Relaxed crystal structures

Rb2ZnTiO4 (I-4), relaxed in r2SCAN:
{"group": "I-4", "cell": {"a": 5.858, "c": 8.001}, "sites": [["Rb", "2b", 0, 0, 0.5], ["Rb", "2d", 0, 0.5, 0.75], ["Zn", "2c", 0, 0.5, 0.25], ["Ti", "2a", 0, 0, 0], ["O", "8g", 0.109, 0.2352, 0.1252]]}

Rb2CdTiO4 (I-4), relaxed in r2SCAN:
{"group": "I-4", "cell": {"a": 6.09, "c": 8.02}, "sites": [["Rb", "2b", 0, 0, 0.5], ["Rb", "2d", 0, 0.5, 0.75], ["Cd", "2c", 0, 0.5, 0.25], ["Ti", "2a", 0, 0, 0], ["O", "8g", 0.1318, 0.214, 0.1237]]}

Rb2LiNbO4 (P21), relaxed in r2SCAN:
{"group": "P2_1", "cell": {"a": 5.813, "b": 8.255, "c": 5.869, "beta": 89.67}, "sites": [["Rb", "2a", 0.2143, 0, 0.2836], ["Rb", "2a", 0.2686, 0.7595, 0.7941], ["Li", "2a", 0.214, 0.5043, 0.2335], ["Nb", "2a", 0.2834, 0.2558, 0.7289], ["O", "2a", 0.0885, 0.1008, 0.8525], ["O", "2a", 0.1503, 0.3349, 0.4646], ["O", "2a", 0.338, 0.4212, 0.9353], ["O", "2a", 0.4359, 0.6658, 0.3508]]}

Rb2CdGeO4 (I-4), relaxed in r2SCAN:
{"group": "I-4", "cell": {"a": 6.075, "c": 7.734}, "sites": [["Rb", "2b", 0, 0, 0.5], ["Rb", "2d", 0, 0.5, 0.75], ["Cd", "2c", 0, 0.5, 0.25], ["Ge", "2a", 0, 0, 0], ["O", "8g", 0.1292, 0.2085, 0.1226]]}

Rb2LiNbO4 (Cmc21), relaxed in r2SCAN:
{"group": "Cmc2_1", "cell": {"a": 6.057, "b": 12.195, "c": 7.99}, "sites": [["Rb", "4a", 0, 0.0524, 0], ["Rb", "4a", 0, 0.4003, 0.1476], ["Li", "4a", 0, 0.1947, 0.4201], ["Nb", "4a", 0, 0.3104, 0.708], ["O", "4a", 0, 0.1597, 0.6756], ["O", "4a", 0, 0.3628, 0.4914], ["O", "8b", 0.2476, 0.3616, 0.8189]]}

Rb2ZnTiO4 (Cmc21), relaxed in r2SCAN:
{"group": "Cmc2_1", "cell": {"a": 5.993, "b": 12.219, "c": 7.922}, "sites": [["Rb", "4a", 0, 0.0649, 0], ["Rb", "4a", 0, 0.413, 0.1402], ["Zn", "4a", 0, 0.1988, 0.42], ["Ti", "4a", 0, 0.3082, 0.7057], ["O", "4a", 0, 0.1606, 0.6719], ["O", "4a", 0, 0.3571, 0.4877], ["O", "8b", 0.2439, 0.362, 0.8138]]}

Rb2CdSiO4 (P21), relaxed in r2SCAN:
{"group": "P2_1", "cell": {"a": 5.766, "b": 8.09, "c": 5.801, "beta": 91.61}, "sites": [["Rb", "2a", 0.2206, 0, 0.2105], ["Rb", "2a", 0.2693, 0.2409, 0.7128], ["Cd", "2a", 0.2804, 0.7453, 0.7541], ["Si", "2a", 0.2284, 0.4978, 0.2683], ["O", "2a", 0.0199, 0.9225, 0.6456], ["O", "2a", 0.1738, 0.6505, 0.0892], ["O", "2a", 0.3714, 0.5628, 0.5011], ["O", "2a", 0.3852, 0.3551, 0.148]]}

Rb2CdTiO4 (I-4), relaxed in LDA:
{"group": "I-4", "cell": {"a": 5.979, "c": 7.759}, "sites": [["Rb", "2b", 0, 0, 0.5], ["Rb", "2d", 0, 0.5, 0.75], ["Cd", "2c", 0, 0.5, 0.25], ["Ti", "2a", 0, 0, 0], ["O", "8g", 0.1377, 0.2139, 0.1258]]}

Rb2ZnGeO4 (Cmc21), relaxed in r2SCAN:
{"group": "Cmc2_1", "cell": {"a": 5.807, "b": 12.243, "c": 7.861}, "sites": [["Rb", "4a", 0, 0.0638, 0], ["Rb", "4a", 0, 0.4146, 0.1509], ["Zn", "4a", 0, 0.2023, 0.423], ["Ge", "4a", 0, 0.3123, 0.7148], ["O", "4a", 0, 0.1694, 0.6813], ["O", "4a", 0, 0.3573, 0.4988], ["O", "8b", 0.2408, 0.3678, 0.8185]]}

Rb2ZnTiO4 (Pc), relaxed in r2SCAN:
{"group": "Pn", "cell": {"a": 5.823, "b": 5.847, "c": 8.224, "beta": 89.79}, "sites": [["Rb", "2a", 0.48, 0.2172, 0.125], ["Rb", "2a", 0.981, 0.2919, 0.8793], ["Zn", "2a", 0.4961, 0.7098, 0.8769], ["Ti", "2a", -0.0023, 0.7927, 0.1277], ["O", "2a", 0.2948, 0.7617, 0.0626], ["O", "2a", 0.8117, 0.7377, 0.9552], ["O", "2a", 0.9513, 0.0862, 0.1933], ["O", "2a", 0.946, 0.6026, 0.2992]]}

Rb2ZnTiO4 (C2221), relaxed in r2SCAN:
{"group": "C222_1", "cell": {"a": 8.294, "b": 8.224, "c": 8.255}, "sites": [["Rb", "4a", 0.7305, 0, 0], ["Rb", "4b", 0, 0.222, 0.25], ["Zn", "4b", 0, 0.7878, 0.25], ["Ti", "4a", 0.2913, 0, 0], ["O", "8c", 0.1728, 0.9302, 0.1715], ["O", "8c", 0.5786, 0.1656, 0.4346]]}

Rb2ZnTiO4 (P21), relaxed in r2SCAN:
{"group": "P2_1", "cell": {"a": 5.748, "b": 8.204, "c": 5.806, "beta": 90.03}, "sites": [["Rb", "2a", 0.2088, 0, 0.281], ["Rb", "2a", 0.2851, 0.7635, 0.7861], ["Zn", "2a", 0.2146, 0.5057, 0.2316], ["Ti", "2a", 0.2844, 0.2577, 0.7275], ["O", "2a", 0.0892, 0.1025, 0.8371], ["O", "2a", 0.1647, 0.3347, 0.4574], ["O", "2a", 0.3261, 0.4217, 0.9346], ["O", "2a", 0.4322, 0.6707, 0.3371]]}
